Relaxed structures: P63/mmc Lu(10-10) on Fm-3m CaO(100)

3 cells of Lu(10-10) on 5 of CaO(100), with [1-210] along [011]; the film is strained by +3.5% and −3.2% in the plane and +0.3% along its normal. The learned potential PET-MAD placed the film on the substrate, for up to three pairs of terminations. DFT then relaxed up to 6 Å on each side of the interface, with the rest of the substrate held and the rest of the film rigid, and the same atoms of each slab alone.

The interface (Ca40Lu24O40), relaxed in r2SCAN+rVV10:
104
Lattice="3.3892 0 0 0 16.9459 0 0 0 43.2" pbc="T T F"
Ca 1.695 1.692 7.032
Ca 1.695 5.081 7.032
Ca 1.695 8.47 7.032
Ca 1.695 11.859 7.032
Ca 1.695 15.248 7.032
O 3.389 3.386 7.063
O 3.389 6.775 7.063
O 3.389 10.165 7.063
O 3.389 13.554 7.063
O 3.389 16.943 7.063
Ca 0.001 -0.001 9.398
O 1.694 1.694 9.408
Ca 0.001 3.388 9.398
O 1.694 5.084 9.408
Ca 0.001 6.777 9.398
O 1.694 8.473 9.408
Ca 0.001 10.166 9.398
O 1.694 11.862 9.408
Ca 0.001 13.556 9.398
O 1.694 15.251 9.408
O 0 0 11.79
Ca 1.695 1.695 11.79
O 0 3.389 11.79
Ca 1.695 5.084 11.79
O 0 6.778 11.79
Ca 1.695 8.473 11.79
O 0 10.168 11.79
Ca 1.695 11.862 11.79
O 0 13.557 11.79
Ca 1.695 15.251 11.79
Ca 0 0 14.186
O 1.695 1.695 14.186
Ca 0 3.389 14.186
O 1.695 5.084 14.186
Ca 0 6.778 14.186
O 1.695 8.473 14.186
Ca 0 10.168 14.186
O 1.695 11.862 14.186
Ca 0 13.557 14.186
O 1.695 15.251 14.186
O 0 0 16.582
Ca 1.695 1.695 16.582
O 0 3.389 16.582
Ca 1.695 5.084 16.582
O 0 6.778 16.582
Ca 1.695 8.473 16.582
O 0 10.168 16.582
Ca 1.695 11.862 16.582
O 0 13.557 16.582
Ca 1.695 15.251 16.582
Ca 0 0 18.979
O 1.695 1.695 18.979
Ca 0 3.389 18.979
O 1.695 5.084 18.979
Ca 0 6.778 18.979
O 1.695 8.473 18.979
Ca 0 10.168 18.979
O 1.695 11.862 18.979
Ca 0 13.557 18.979
O 1.695 15.251 18.979
Ca 1.695 5.112 21.287
Ca 1.695 11.833 21.288
Ca 1.695 1.697 21.44
O 0.001 3.34 21.357
O 0.001 6.822 21.355
Ca 1.695 8.473 21.382
O 0.001 10.124 21.355
O 0.001 13.605 21.357
Ca 1.695 15.249 21.44
O 0.001 0 21.554
O 1.695 5.116 23.474
O 1.695 11.83 23.475
Ca 0.001 3.586 23.703
Ca 0.001 13.359 23.702
Ca 0.001 6.678 23.791
Ca 0.001 10.267 23.792
O 1.696 8.472 24.03
Ca 0.001 0 24.051
O 1.696 1.842 24.066
O 1.696 15.103 24.066
Lu 1.696 2.268 26.246
Lu 1.696 8.471 26.206
Lu 1.697 14.677 26.245
Lu 0.002 5.508 27.402
Lu 0.004 11.433 27.402
Lu 0.003 -0.001 27.798
Lu 0.003 2.853 29.346
Lu 0.002 8.47 29.267
Lu 0.002 14.088 29.344
Lu 1.697 5.682 30.373
Lu 1.698 11.259 30.373
Lu 1.698 16.941 30.532
Lu 1.696 2.821 32.406
Lu 1.696 8.47 32.406
Lu 1.696 14.118 32.406
Lu 0.003 -0.002 33.444
Lu 0.003 5.647 33.444
Lu 0.003 11.296 33.444
Lu 0.004 2.821 35.309
Lu 0.004 8.47 35.309
Lu 0.004 14.119 35.309
Lu 1.693 5.646 36.313
Lu 1.693 11.294 36.313
Lu 1.693 16.943 36.313

The strained slab of P63/mmc Lu(10-10) alone (Lu24), relaxed in r2SCAN+rVV10:
24
Lattice="3.3892 0 0 0 16.9459 0 0 0 23.04" pbc="T T F"
Lu 1.699 2.817 6.545
Lu 1.699 8.466 6.545
Lu 1.699 14.115 6.545
Lu 0.001 5.642 7.577
Lu 0.001 11.29 7.577
Lu 0.001 16.939 7.577
Lu 0.001 2.818 9.444
Lu 0.001 8.466 9.444
Lu 0.001 14.115 9.444
Lu 1.697 5.643 10.518
Lu 1.697 11.291 10.518
Lu 1.697 16.94 10.518
Lu 1.695 2.819 12.495
Lu 1.695 8.468 12.495
Lu 1.695 14.117 12.495
Lu 0.002 5.645 13.533
Lu 0.002 11.294 13.533
Lu 0.002 16.943 13.533
Lu 0.003 2.82 15.398
Lu 0.003 8.468 15.398
Lu 0.003 14.117 15.398
Lu 1.692 5.644 16.402
Lu 1.692 11.293 16.402
Lu 1.692 16.941 16.402
